Relaxed point defects in InAl11O17 (P63/mmc)

Each is one defect in a periodic cell, named by the atoms that it adds and removes. Nearby atoms may have rearranged, and its site needn't be the most stable one. Unless it was free, the lattice is the bulk crystal's, which may come from another functional.

One O vacancy (Al66In6O101, charge +2), loosely relaxed in r2SCAN:
173
Lattice="8.3958 4.8473 0 0 9.6946 0 0 0 22.8552" pbc="T T T"
Al 2.807 1.622 0.586
Al 0.001 6.455 0.586
Al 5.589 6.469 0.586
O 2.769 3.331 1.147
O 1.5 5.632 1.147
O 4.128 5.581 1.147
O 5.627 8.179 1.147
O 4.269 10.428 1.147
O 6.897 10.48 1.147
O 1.261 0.729 1.229
O 5.536 3.197 1.192
O 0.001 3.305 1.192
O 7.136 5.576 1.23
O 2.861 8.043 1.191
O 0.001 8.241 1.228
Al 0 1.822 2.205
Al 6.82 3.938 2.205
Al 1.577 8.785 2.204
Al 4.169 4.027 2.425
Al 1.402 4.072 2.424
Al 2.825 6.446 2.425
Al 4.227 8.874 2.425
Al 6.995 8.92 2.425
Al 5.571 11.294 2.425
O 1.353 2.391 3.237
O 2.799 4.848 3.238
O 5.65 4.824 3.236
O 7.044 7.239 3.236
O 1.394 7.33 3.237
O 2.746 9.672 3.237
O 5.597 9.696 3.237
O 7.003 12.177 3.236
O 4.187 2.418 3.265
O 0 4.862 3.264
O 4.21 7.265 3.264
Al 2.78 1.605 4.003
Al 0 6.487 4.003
Al 5.617 6.453 4.003
O 2.766 1.596 5.706
O 5.631 6.443 5.705
O 0.001 6.503 5.705
In 5.578 3.223 5.956
In 0.002 3.257 5.955
In 2.821 8.067 5.956
Al 2.792 1.612 7.418
Al 0 6.472 7.417
Al 5.603 6.46 7.417
O 1.375 2.438 8.126
O 4.217 2.435 8.12
O 0 4.826 8.12
O 5.596 4.82 8.126
O 1.424 7.285 8.126
O 4.179 7.282 8.121
O 7.02 7.286 8.126
O 2.799 9.667 8.126
O 6.972 12.132 8.126
O 0 0 8.229
O 2.798 4.847 8.232
O 5.597 9.695 8.232
Al 0 1.617 9.034
Al 1.398 4.041 9.034
Al 4.197 4.039 9.035
Al 6.996 4.04 9.034
Al 2.8 6.463 9.034
Al 1.399 8.887 9.035
Al 4.199 8.885 9.034
Al 6.997 8.888 9.034
Al 5.596 11.311 9.034
O 0 3.234 10.166
O 5.595 3.231 10.166
O 2.8 8.078 10.166
O 1.319 0.762 10.295
O 2.799 3.323 10.295
O 1.478 5.61 10.295
O 4.118 5.61 10.295
O 7.076 5.609 10.295
O 0 8.171 10.295
O 5.597 8.17 10.295
O 4.277 10.457 10.295
O 6.917 10.457 10.295
Al 2.798 1.616 10.872
Al 0 6.464 10.872
Al 5.597 6.463 10.872
Al 0 0 11.431
Al 2.799 4.847 11.43
Al 5.597 9.695 11.43
Al 0 3.232 11.992
Al 5.597 3.231 11.992
Al 2.799 8.078 11.992
O 0 1.522 12.544
O 1.481 4.086 12.543
O 4.117 4.086 12.543
O 7.077 4.086 12.544
O 2.799 6.369 12.543
O 1.319 8.933 12.544
O 4.28 8.934 12.543
O 6.915 8.933 12.543
O 5.598 11.216 12.543
O 2.799 1.615 12.681
O 0.001 6.463 12.681
O 5.598 6.462 12.681
Al 1.403 0.809 13.83
Al 2.799 3.228 13.829
Al 1.397 5.657 13.828
Al 4.202 5.656 13.829
Al 6.994 5.657 13.83
Al 0 8.075 13.83
Al 5.598 8.075 13.829
Al 4.195 10.503 13.828
Al 7 10.505 13.829
O 0.001 0 14.616
O 2.799 4.847 14.613
O 5.598 9.694 14.613
O 1.416 2.415 14.713
O 4.182 2.414 14.712
O 0.001 4.866 14.712
O 5.598 4.865 14.714
O 1.384 7.261 14.714
O 4.214 7.261 14.712
O 6.981 7.262 14.714
O 2.8 9.712 14.714
O 7.013 12.109 14.713
Al 0.001 3.232 15.434
Al 2.8 8.078 15.434
Al 5.597 12.925 15.434
In 0.002 6.457 17.015
In 5.594 6.465 17.017
In 2.805 11.309 17.017
O 0 3.238 17.142
O 5.592 3.228 17.142
O 2.805 8.077 17.142
Al 0.001 3.238 18.848
Al 5.594 3.229 18.848
Al 2.805 8.076 18.848
O 1.396 2.424 19.612
O 4.19 2.419 19.603
O 5.601 4.844 19.612
O 0.001 4.858 19.603
O 1.402 7.276 19.612
O 4.208 7.266 19.604
O 7.002 7.271 19.612
O 2.797 9.691 19.612
O 6.996 12.123 19.612
O 0.001 0.001 19.718
O 2.8 4.848 19.651
O 5.598 9.695 19.65
Al 1.417 0.818 20.448
Al 2.797 3.232 20.437
Al 1.402 5.658 20.437
Al 4.2 5.653 20.437
Al 6.981 5.666 20.448
Al 0.001 8.061 20.448
Al 5.601 8.08 20.437
Al 4.198 10.501 20.437
Al 6.996 10.506 20.436
O 2.783 1.607 21.643
O 0.001 6.484 21.643
O 5.615 6.454 21.643
O 1.491 4.109 21.736
O 4.094 4.084 21.736
O 2.814 6.351 21.736
O 4.303 8.932 21.736
O 6.907 8.956 21.736
O 5.584 11.199 21.736
O 0.001 1.527 21.795
O 7.076 4.086 21.795
O 1.322 8.933 21.794
Al 5.568 3.215 22.208
Al 0.001 3.267 22.208
Al 2.83 8.062 22.208
Al 0.001 0.002 22.826
Al 2.799 4.848 22.849
Al 5.598 9.696 22.849

One In vacancy (Al66In5O102, charge -1), loosely relaxed in r2SCAN:
173
Lattice="8.3958 4.8473 0 0 9.6946 0 0 0 22.8552" pbc="T T T"
Al 0.001 0.004 0.004
Al 2.796 4.846 0.004
Al 5.601 9.693 0.004
Al 2.796 1.618 0.573
Al 0 6.46 0.573
Al 5.601 6.465 0.573
O 2.804 3.329 1.109
O 1.487 5.613 1.108
O 4.117 5.609 1.107
O 7.078 5.602 1.109
O 0.001 8.174 1.107
O 5.592 8.176 1.108
O 1.319 10.451 1.11
O 4.28 10.456 1.106
O 6.91 10.46 1.109
O 5.598 3.232 1.24
O 2.799 8.08 1.241
O 0.001 3.232 1.261
Al 0.001 1.629 2.447
Al 1.389 4.033 2.447
Al 4.204 4.036 2.401
Al 6.991 4.038 2.401
Al 2.797 6.469 2.401
Al 1.405 8.884 2.401
Al 4.194 8.883 2.399
Al 7.009 8.88 2.447
Al 5.599 11.317 2.4
O 2.806 4.852 3.184
O 0.001 9.687 3.184
O 5.591 9.699 3.182
O 1.405 2.421 3.274
O 4.209 2.431 3.263
O 5.598 4.836 3.265
O 0.001 4.853 3.272
O 1.411 7.277 3.266
O 4.187 7.278 3.264
O 6.992 7.268 3.272
O 2.799 9.681 3.264
O 6.986 12.125 3.263
Al 0 6.465 4.013
Al 5.596 6.463 4.013
Al 2.802 11.31 4.012
O 5.476 6.402 5.712
In 2.813 8.085 5.709
O 2.917 11.237 5.712
O 8.382 11.447 5.712
In 5.617 12.918 5.713
Al 5.594 6.463 7.411
Al 2.8 11.309 7.412
Al 8.394 11.312 7.411
O 1.403 2.42 8.15
O 4.207 2.43 8.161
O 5.596 4.835 8.16
O 2.803 4.851 8.242
O 1.408 7.276 8.16
O 4.186 7.277 8.162
O 6.99 7.267 8.154
O 2.797 9.682 8.161
O 5.589 9.698 8.243
O 8.395 9.7 8.153
O 6.984 12.124 8.161
O 8.394 14.534 8.242
Al 1.386 4.032 8.977
Al 4.202 4.035 9.024
Al 6.989 4.037 9.025
Al 2.795 6.469 9.024
Al 8.394 6.476 8.977
Al 1.404 8.884 9.024
Al 4.192 8.882 9.025
Al 7.007 8.879 8.978
Al 5.597 11.316 9.025
O -0.001 3.231 10.165
O 5.596 3.232 10.186
O 2.797 8.078 10.186
O 2.803 3.328 10.316
O 1.485 5.612 10.316
O 4.115 5.607 10.318
O 7.076 5.601 10.316
O 5.591 8.175 10.316
O 1.317 10.449 10.316
O 4.278 10.455 10.319
O 6.909 10.458 10.316
O 8.395 13.02 10.318
Al 2.794 1.617 10.851
Al 5.599 6.464 10.851
Al 8.395 11.306 10.851
Al 2.794 4.845 11.421
Al 8.395 4.85 11.421
Al 5.599 9.692 11.422
Al 5.596 3.231 11.992
Al 2.798 8.078 11.992
Al 8.395 8.078 11.973
O 1.478 4.084 12.555
O 4.115 4.086 12.559
O 7.077 4.086 12.559
O 2.797 6.367 12.559
O 8.395 6.371 12.555
O 1.316 8.933 12.559
O 4.279 8.934 12.559
O 6.916 8.931 12.555
O 5.596 11.215 12.559
O 2.796 1.615 12.682
O 5.597 6.462 12.682
O 8.394 11.309 12.682
Al 1.402 0.81 13.829
Al 2.796 3.225 13.828
Al 1.393 5.657 13.828
Al 4.2 5.656 13.828
Al 6.991 5.657 13.829
Al 5.597 8.072 13.828
Al 4.193 10.503 13.828
Al 7 10.504 13.828
Al 8.395 12.922 13.829
O 2.796 4.845 14.622
O 8.395 4.848 14.623
O 5.597 9.693 14.622
O 1.413 2.414 14.715
O 4.183 2.414 14.713
O 5.595 4.863 14.713
O 1.384 7.262 14.714
O 4.211 7.261 14.712
O 6.981 7.261 14.715
O 2.798 9.71 14.713
O 8.395 9.711 14.714
O 7.01 12.109 14.713
Al 5.595 3.23 15.429
Al 2.799 8.078 15.429
Al 8.395 8.079 15.428
In 2.79 1.617 17.14
O 0.002 3.232 17.14
In 5.595 6.463 17.141
O 2.802 8.077 17.14
In 8.39 11.314 17.14
O 5.598 12.924 17.141
Al 0.001 3.232 18.853
Al 5.597 3.231 18.852
Al 2.8 8.078 18.852
O 1.415 2.415 19.566
O 4.184 2.415 19.569
O 0.001 4.865 19.566
O 5.597 4.864 19.567
O 1.385 7.263 19.567
O 4.213 7.262 19.568
O 6.982 7.262 19.566
O 2.8 9.711 19.567
O 7.011 12.111 19.568
O 0.001 0.002 19.656
O 2.798 4.847 19.657
O 5.6 9.694 19.657
Al 1.404 0.811 20.452
Al 2.798 3.227 20.452
Al 1.395 5.657 20.452
Al 4.202 5.657 20.452
Al 6.993 5.658 20.452
Al 0.001 8.076 20.452
Al 5.599 8.074 20.452
Al 4.196 10.504 20.452
Al 7.002 10.505 20.452
O 2.798 1.616 21.598
O 0.001 6.463 21.598
O 5.599 6.463 21.598
O 0.001 1.525 21.725
O 1.479 4.085 21.726
O 4.117 4.087 21.722
O 7.079 4.087 21.722
O 2.799 6.369 21.722
O 1.319 8.934 21.722
O 4.28 8.934 21.722
O 6.918 8.932 21.726
O 5.598 11.216 21.722
Al 0.001 3.232 22.308
Al 5.597 3.232 22.289
Al 2.8 8.079 22.289

One interstitial O atom (Al66In6O103, charge -2), loosely relaxed in r2SCAN:
175
Lattice="8.3958 4.8473 0 0 9.6946 0 0 0 22.8552" pbc="T T T"
Al 5.595 9.71 0.034
Al 8.368 14.501 0.001
Al 0 6.397 0.543
Al 5.6 6.434 0.547
Al 2.788 11.254 0.576
O 7.1 5.639 1.049
O 4.154 10.272 1.004
O 7.031 10.278 1.002
O 2.801 3.286 1.06
O 1.498 5.574 1.067
O 4.097 5.619 1.061
O 5.59 8.139 1.074
O 1.296 10.386 1.096
O 8.343 12.947 1.105
O 0.034 3.175 1.217
O 5.6 3.362 1.188
O 2.756 8.023 1.23
Al 4.231 3.945 2.347
Al 4.178 8.906 2.316
Al 7.018 8.908 2.326
Al 1.412 3.962 2.377
Al 2.806 6.43 2.366
Al 8.365 6.406 2.366
Al 1.384 8.843 2.399
Al 6.922 13.542 2.427
O 2.815 4.803 3.122
O 8.331 14.456 3.14
O 1.372 2.361 3.236
O 0.031 4.8 3.249
O 1.406 7.231 3.243
O 4.186 7.267 3.237
O 7.005 7.259 3.226
O 5.603 9.578 3.203
O 4.102 2.435 3.294
O 5.588 4.798 3.259
O 2.769 9.643 3.29
O 6.923 12.02 3.507
Al 0.07 6.403 4.033
Al 5.602 6.436 3.951
Al 5.403 11.134 3.957
Al 2.77 11.267 4.177
O 4.35 10.731 5.334
In 3.227 8.428 5.521
In 0.109 3.103 5.57
O 1.99 1.771 5.749
O 0.015 6.405 5.733
O 5.613 6.411 5.692
In 5.719 3.572 5.981
Al 2.806 1.648 7.287
Al 0.042 6.482 7.42
Al 5.63 6.529 7.406
O 4.23 2.492 8.075
O 5.624 4.877 8.146
O 2.839 9.743 8.126
O 7.006 12.176 8.132
O 0.014 0.041 8.24
O 1.459 2.462 8.237
O 0.031 4.888 8.206
O 2.826 4.894 8.238
O 1.422 7.317 8.173
O 4.234 7.315 8.17
O 7.03 7.306 8.179
O 5.632 9.727 8.241
Al 0.045 1.666 9.015
Al 1.425 4.075 9.024
Al 4.213 4.071 9.024
Al 7.025 4.075 9.05
Al 2.822 6.52 9.001
Al 1.442 8.937 8.977
Al 4.216 8.932 9.001
Al 7.033 8.921 9.025
Al 5.605 11.356 8.979
O 0.02 3.266 10.199
O 5.608 3.266 10.159
O 2.826 8.131 10.165
O 1.337 0.779 10.312
O 2.845 3.376 10.316
O 4.147 5.647 10.307
O 7.093 5.631 10.315
O 1.518 5.651 10.321
O 0.003 8.207 10.311
O 5.623 8.219 10.316
O 4.303 10.507 10.285
O 6.932 10.503 10.31
Al 2.813 1.656 10.828
Al 0.025 6.496 10.848
Al 5.622 6.508 10.852
Al 0.022 0.03 11.422
Al 2.829 4.894 11.425
Al 5.619 9.741 11.413
Al 0.021 3.268 12.001
Al 5.615 3.267 11.982
Al 2.82 8.119 11.979
O 0.02 1.552 12.545
O 1.508 4.124 12.547
O 4.141 4.13 12.546
O 7.096 4.119 12.545
O 2.824 6.41 12.545
O 1.334 8.963 12.543
O 4.299 8.979 12.535
O 6.933 8.975 12.547
O 5.614 11.254 12.538
O 2.815 1.651 12.657
O 0.022 6.495 12.672
O 5.62 6.5 12.673
Al 1.424 0.845 13.821
Al 2.818 3.26 13.823
Al 1.414 5.693 13.828
Al 4.227 5.694 13.831
Al 7.01 5.69 13.828
Al 0.02 8.104 13.829
Al 5.618 8.108 13.825
Al 4.209 10.54 13.817
Al 7.023 10.538 13.826
O 0.021 0.033 14.612
O 2.82 4.883 14.614
O 5.614 9.732 14.609
O 1.428 2.452 14.685
O 4.205 2.45 14.682
O 0.02 4.886 14.692
O 5.618 4.887 14.696
O 1.409 7.297 14.693
O 4.227 7.303 14.689
O 7.007 7.299 14.686
O 2.818 9.737 14.684
O 7.025 12.144 14.69
Al 0.019 3.258 15.414
Al 5.613 3.255 15.415
Al 2.817 8.111 15.413
O 0.012 3.242 17.122
O 2.812 8.106 17.122
O 5.598 12.92 17.125
In 0.001 6.451 17.276
In 5.608 6.46 17.289
In 2.812 11.292 17.278
Al 0.002 3.214 18.831
Al 2.804 8.067 18.831
Al 5.596 12.9 18.835
O 1.421 2.39 19.526
O 5.6 4.849 19.523
O 0.001 4.856 19.52
O 1.38 7.24 19.519
O 4.226 7.231 19.51
O 6.973 7.231 19.513
O 2.794 9.701 19.539
O 4.176 12.079 19.533
O 7.018 12.08 19.528
O 2.797 4.823 19.624
O 0.005 9.67 19.63
O 5.594 9.681 19.619
Al 2.797 3.206 20.446
Al 1.399 5.637 20.436
Al 4.2 5.633 20.434
Al 6.997 5.632 20.44
Al 0 8.052 20.443
Al 5.597 8.06 20.444
Al 6.995 10.474 20.446
Al 1.397 10.486 20.453
Al 4.196 10.475 20.457
O 0.007 6.442 21.553
O 5.597 6.429 21.557
O 2.786 11.29 21.571
O 0.006 1.5 21.679
O 1.471 4.067 21.682
O 4.112 4.064 21.675
O 2.797 6.354 21.675
O 1.313 8.901 21.705
O 4.286 8.887 21.655
O 6.906 8.887 21.651
O 5.595 11.2 21.702
O 7.079 13.752 21.677
Al 2.809 8.064 22.29
Al 8.383 8.06 22.283
Al 5.595 12.912 22.308
Al 2.802 4.823 22.834

One interstitial O atom (Al66In6O103, charge -1, atomic moments summing to 0.7 μB), loosely relaxed in r2SCAN:
175
Lattice="8.3958 4.8473 0 0 9.6946 0 0 0 22.8552" pbc="T T T"
Al 5.602 9.737 0.016
Al 0.003 6.43 0.538
Al 5.595 6.454 0.534
Al 2.797 11.272 0.534
O 4.167 10.306 0.998
O 7.031 10.311 1.008
O 2.812 3.292 1.079
O 1.492 5.577 1.074
O 4.1 5.635 1.065
O 7.094 5.643 1.061
O 5.605 8.162 1.067
O 1.303 10.435 1.087
O 8.372 12.988 1.09
O 0.025 3.201 1.204
O 5.599 3.372 1.195
O 2.774 8.051 1.216
Al 1.402 4.03 2.331
Al 8.352 6.441 2.329
Al 4.179 8.918 2.289
Al 7.012 8.921 2.297
Al 4.238 3.949 2.361
Al 2.843 6.453 2.373
Al 1.405 8.863 2.392
Al 6.958 13.63 2.374
O 2.819 4.811 3.122
O 8.369 14.514 3.127
O 1.32 2.435 3.239
O 1.455 7.26 3.227
O 4.218 7.29 3.216
O 7.008 7.288 3.238
O 5.595 9.61 3.187
O 0.018 4.82 3.265
O 5.598 4.798 3.268
O 2.801 9.689 3.265
O 4.133 2.422 3.374
O 7.048 12.11 3.415
Al 5.587 11.229 3.809
Al 5.597 6.435 3.948
Al 2.668 1.612 3.999
Al 0.135 6.45 4.02
In 0.013 3.269 5.445
O 5.412 10.97 5.529
O 2.526 1.629 5.713
O 0.111 6.362 5.716
O 5.607 6.508 5.692
In 4.327 9.009 5.707
In 5.666 3.271 6.178
Al 2.725 1.642 7.41
Al 0.028 6.448 7.402
Al 5.591 6.476 7.412
O 4.207 2.464 8.085
O 5.581 4.817 8.132
O 6.948 12.151 8.082
O 1.372 2.447 8.206
O 2.781 4.85 8.243
O 8.37 4.857 8.242
O 1.383 7.287 8.178
O 4.191 7.278 8.168
O 6.976 7.273 8.181
O 2.805 9.714 8.158
O 5.568 9.685 8.249
O 8.368 9.706 8.194
Al 1.365 4.056 9.033
Al 2.778 6.482 8.998
Al 8.375 6.48 9.028
Al 1.397 8.898 8.99
Al 6.986 8.882 9.028
Al 5.574 11.311 9.021
Al 4.167 4.047 9.058
Al 6.993 4.042 9.066
Al 4.168 8.881 9.058
O 5.579 3.231 10.16
O 2.786 8.09 10.178
O 8.37 8.085 10.198
O 1.296 0.755 10.308
O 2.801 3.329 10.308
O 1.473 5.608 10.315
O 4.11 5.606 10.302
O 7.052 5.602 10.308
O 5.577 8.188 10.319
O 4.263 10.478 10.297
O 6.888 10.479 10.294
O 8.356 13.02 10.301
Al 2.771 1.618 10.864
Al 5.581 6.475 10.866
Al 8.385 11.31 10.858
Al 8.381 4.848 11.431
Al 2.786 4.856 11.433
Al 5.582 9.71 11.432
Al 5.582 3.236 11.997
Al 2.783 8.085 11.999
Al 8.381 8.084 12.011
O 1.474 4.089 12.544
O 4.104 4.094 12.539
O 7.063 4.091 12.541
O 2.789 6.373 12.541
O 8.381 6.368 12.543
O 1.297 8.934 12.54
O 4.263 8.948 12.538
O 6.899 8.948 12.542
O 5.582 11.222 12.539
O 2.781 1.619 12.672
O 5.584 6.471 12.674
O 8.383 11.312 12.67
Al 1.39 0.816 13.837
Al 2.784 3.229 13.835
Al 1.381 5.663 13.833
Al 4.192 5.663 13.837
Al 6.976 5.662 13.835
Al 5.584 8.078 13.835
Al 4.175 10.51 13.833
Al 6.99 10.51 13.835
Al 8.383 12.922 13.834
O 8.381 4.849 14.614
O 2.786 4.852 14.614
O 5.582 9.701 14.612
O 1.393 2.423 14.689
O 4.177 2.424 14.686
O 5.584 4.858 14.689
O 1.38 7.27 14.688
O 4.192 7.273 14.686
O 6.979 7.273 14.684
O 2.784 9.706 14.687
O 8.384 9.706 14.686
O 6.991 12.117 14.686
Al 5.585 3.233 15.418
Al 2.787 8.082 15.417
Al 8.384 8.083 15.418
O 2.789 8.086 17.121
O 8.383 8.088 17.122
O 5.585 12.916 17.124
In 5.602 6.463 17.289
In 2.808 11.3 17.272
In 8.394 11.307 17.271
Al 2.8 8.076 18.827
Al 8.393 8.077 18.827
Al 5.596 12.915 18.831
O 1.417 2.411 19.525
O 0.004 4.869 19.527
O 5.599 4.864 19.524
O 4.224 7.25 19.515
O 6.972 7.249 19.519
O 1.381 7.259 19.527
O 2.797 9.715 19.528
O 4.176 12.098 19.531
O 7.018 12.101 19.53
O 2.798 4.843 19.626
O 0.003 9.689 19.628
O 5.597 9.7 19.614
Al 1.4 0.809 20.433
Al 2.799 3.224 20.433
Al 6.995 5.65 20.434
Al 1.4 5.657 20.434
Al 4.201 5.651 20.429
Al 0 8.071 20.435
Al 5.596 8.082 20.436
Al 4.198 10.494 20.44
Al 6.997 10.496 20.437
O 2.79 1.614 21.555
O 5.597 6.447 21.559
O 0.009 6.462 21.557
O 0.003 1.52 21.682
O 1.48 4.081 21.689
O 4.115 4.08 21.681
O 2.798 6.37 21.681
O 1.322 8.929 21.697
O 4.291 8.91 21.653
O 6.906 8.914 21.652
O 5.599 11.224 21.698
O 7.082 13.775 21.682
Al 5.599 3.236 22.304
Al 2.813 8.083 22.271
Al 8.384 8.083 22.259
Al 2.812 4.84 22.829
Al 8.387 14.526 22.837

One interstitial Al atom (Al67In6O102, charge +3), loosely relaxed in r2SCAN:
175
Lattice="8.3958 4.8473 0 0 9.6946 0 0 0 22.8552" pbc="T T T"
Al 2.821 4.921 0.014
Al 5.618 9.77 0.005
Al 2.821 1.712 0.55
Al 0.002 6.526 0.555
Al 5.635 6.525 0.594
O 1.329 0.838 1.157
O 2.813 3.408 1.179
O 1.501 5.73 1.196
O 4.148 5.68 1.177
O 2.825 8.144 1.23
O 5.629 8.243 1.168
O 0.016 8.258 1.17
O 4.275 10.524 1.181
O 6.925 10.538 1.165
O 0.01 3.305 1.3
O 5.616 3.315 1.309
O 7.139 5.662 1.256
Al 1.44 8.946 2.122
Al 1.419 4.136 2.413
Al 4.237 4.14 2.444
Al 2.837 6.549 2.412
Al 4.255 8.948 2.373
Al 7.021 8.959 2.441
Al 5.63 11.396 2.419
Al 0.021 1.724 2.453
Al 7.014 4.113 2.462
O 2.817 4.95 3.242
O 5.608 9.778 3.23
O 1.408 2.533 3.31
O 0.03 4.92 3.311
O 4.179 7.386 3.286
O 2.773 9.739 3.281
O 7.022 12.211 3.314
O 4.249 2.523 3.356
O 5.646 4.92 3.361
O 7.023 7.341 3.368
O 1.45 7.52 3.397
O 0.206 9.726 3.387
Al 2.824 1.754 3.958
Al 0.016 6.526 4.009
Al 5.554 6.565 4.035
Al 1.7 9.123 4.61
O 2.376 10.804 5.569
O 0.046 6.63 5.715
O 5.236 6.64 5.755
In 8.329 8.17 5.844
In 5.745 12.863 5.854
In 3.066 7.728 6.301
Al 2.709 11.154 7.344
Al -0.001 6.431 7.419
Al 5.597 6.395 7.435
O 4.154 12.02 7.993
O 1.357 2.36 8.05
O 5.58 4.747 8.067
O 1.464 7.211 8.094
O 4.129 7.218 8.108
O 7.008 7.22 8.083
O 2.799 9.535 8.072
O 8.385 9.619 8.071
O 6.949 12.067 8.086
O 2.78 4.803 8.192
O 5.568 9.605 8.197
O 8.388 14.462 8.187
Al 4.165 3.939 8.962
Al 1.385 3.961 8.99
Al 8.383 6.394 8.999
Al 1.381 8.815 9.043
Al 6.989 8.83 9.012
Al 5.56 11.238 8.974
Al 6.976 13.666 9.017
Al 2.77 6.372 9.118
Al 4.188 8.837 9.093
O 8.387 8.014 10.117
O 5.554 12.85 10.098
O 2.783 3.255 10.23
O 7.057 5.54 10.244
O 2.785 8.016 10.166
O 1.311 10.389 10.24
O 4.255 10.395 10.248
O 6.902 10.389 10.247
O 8.382 12.947 10.248
O 1.46 5.545 10.266
O 4.104 5.552 10.257
O 5.577 8.1 10.257
Al 5.587 6.395 10.871
Al 8.372 11.243 10.868
Al 2.78 11.253 10.858
Al 2.79 4.773 11.422
Al 5.595 9.642 11.422
Al 8.379 14.484 11.417
Al 2.787 8.024 12.017
Al 8.387 8.023 11.976
Al 5.58 12.867 11.964
O 1.473 4.025 12.503
O 4.105 4.026 12.5
O 2.789 6.306 12.512
O 8.382 6.313 12.496
O 1.3 8.883 12.508
O 4.274 8.886 12.509
O 6.909 8.882 12.503
O 5.589 11.163 12.499
O 7.06 13.724 12.493
O 5.588 6.413 12.661
O 2.787 11.259 12.652
O 8.386 11.261 12.66
Al 2.788 3.171 13.823
Al 1.387 5.613 13.826
Al 4.193 5.613 13.826
Al 6.976 5.614 13.824
Al 5.591 8.024 13.826
Al 1.393 10.459 13.822
Al 4.183 10.459 13.823
Al 6.996 10.461 13.826
Al 8.385 12.87 13.824
O 2.79 4.794 14.586
O 5.59 9.648 14.585
O 8.381 14.494 14.582
O 1.395 2.37 14.684
O 5.585 4.814 14.679
O 1.387 7.224 14.685
O 4.194 7.223 14.681
O 6.983 7.222 14.686
O 2.788 9.66 14.676
O 8.389 9.664 14.682
O 4.182 12.066 14.686
O 6.994 12.069 14.686
Al 2.793 8.044 15.431
Al 8.39 8.043 15.429
Al 5.588 12.89 15.427
In 2.796 1.636 17.113
O 0.007 3.242 17.139
O 5.595 3.232 17.138
In 5.584 6.471 17.12
O 2.818 8.076 17.141
In 8.377 11.305 17.111
Al 5.602 3.28 18.849
Al 2.812 8.122 18.849
Al 0.005 3.281 18.851
O 1.412 2.48 19.606
O 4.195 2.476 19.598
O 0.011 4.91 19.595
O 5.603 4.908 19.598
O 1.406 7.327 19.609
O 4.215 7.325 19.62
O 6.993 7.326 19.601
O 2.809 9.748 19.603
O 7.012 12.177 19.602
O 0.005 0.064 19.702
O 2.809 4.904 19.693
O 5.61 9.758 19.688
Al 1.419 0.873 20.446
Al 6.989 5.723 20.449
Al 0.009 8.128 20.446
Al 4.204 10.567 20.448
Al 7.016 10.567 20.449
Al 2.809 3.283 20.452
Al 1.402 5.714 20.452
Al 4.215 5.712 20.462
Al 5.611 8.136 20.459
O 2.803 1.68 21.621
O 0.009 6.532 21.624
O 5.62 6.519 21.649
O 4.122 4.147 21.777
O 1.49 4.165 21.791
O 7.077 4.161 21.789
O 2.814 6.422 21.767
O 8.391 6.446 21.783
O 1.32 9.005 21.778
O 4.305 9.008 21.767
O 6.927 9.01 21.77
O 5.601 11.286 21.778
Al 2.822 8.14 22.223
Al 0.008 3.31 22.3
Al 5.601 3.298 22.306
Al 8.381 4.939 22.832
